Relaxed crystal structures

HgTeO4 (P2/c), relaxed in r2SCAN+rVV10:
{"group": "P2/c", "cell": {"a": 5.303, "b": 6.206, "c": 5.166, "beta": 101.78}, "sites": [["Hg", "2e", 0, 0.1831, 0.25], ["Te", "2f", 0.5, 0.6416, 0.25], ["O", "4g", 0.2684, 0.1455, 0.595], ["O", "4g", 0.2991, 0.4113, 0.0255]]}

PdSeO4 (C2/c), relaxed in r2SCAN+rVV10:
{"group": "C2/c", "cell": {"a": 8.221, "b": 5.05, "c": 8.158, "beta": 93.54}, "sites": [["Pd", "4c", 0.25, 0.25, 0], ["Se", "4e", 0, 0.064, 0.25], ["O", "8f", 0.0244, 0.2526, 0.0859], ["O", "8f", 0.8333, 0.8801, 0.2225]]}

AuPO4 (C2/c), relaxed in r2SCAN+rVV10:
{"group": "C2/c", "cell": {"a": 7.8, "b": 5.345, "c": 7.797, "beta": 96.27}, "sites": [["Au", "4c", 0.25, 0.25, 0], ["P", "4e", 0, 0.077, 0.25], ["O", "8f", 0.0204, 0.2388, 0.0888], ["O", "8f", 0.8335, 0.9202, 0.2188]]}

AuSbO4 (Cmmm), relaxed in r2SCAN+rVV10:
{"group": "Cmmm", "cell": {"a": 6.634, "b": 8.205, "c": 3.031}, "sites": [["Au", "2a", 0, 0, 0], ["Sb", "2c", 0.5, 0, 0.5], ["O", "4h", 0.1934, 0, 0.5], ["O", "4i", 0, 0.3442, 0]]}

GaSbO4 (P21/c), relaxed in r2SCAN+rVV10:
{"group": "P2_1/c", "cell": {"a": 5.499, "b": 4.609, "c": 5.54, "beta": 113.45}, "sites": [["Ga", "2a", 0, 0, 0], ["Sb", "2d", 0.5, 0, 0.5], ["O", "4e", 0.1559, 0.3059, 0.8459], ["O", "4e", 0.6539, 0.3014, 0.347]]}

GaAsO4 (P21/c), relaxed in r2SCAN+rVV10:
{"group": "P2_1/c", "cell": {"a": 5.282, "b": 4.432, "c": 5.26, "beta": 113.33}, "sites": [["Ga", "2a", 0, 0, 0], ["As", "2d", 0.5, 0, 0.5], ["O", "4e", 0.1701, 0.3239, 0.8632], ["O", "4e", 0.6429, 0.2865, 0.331]]}
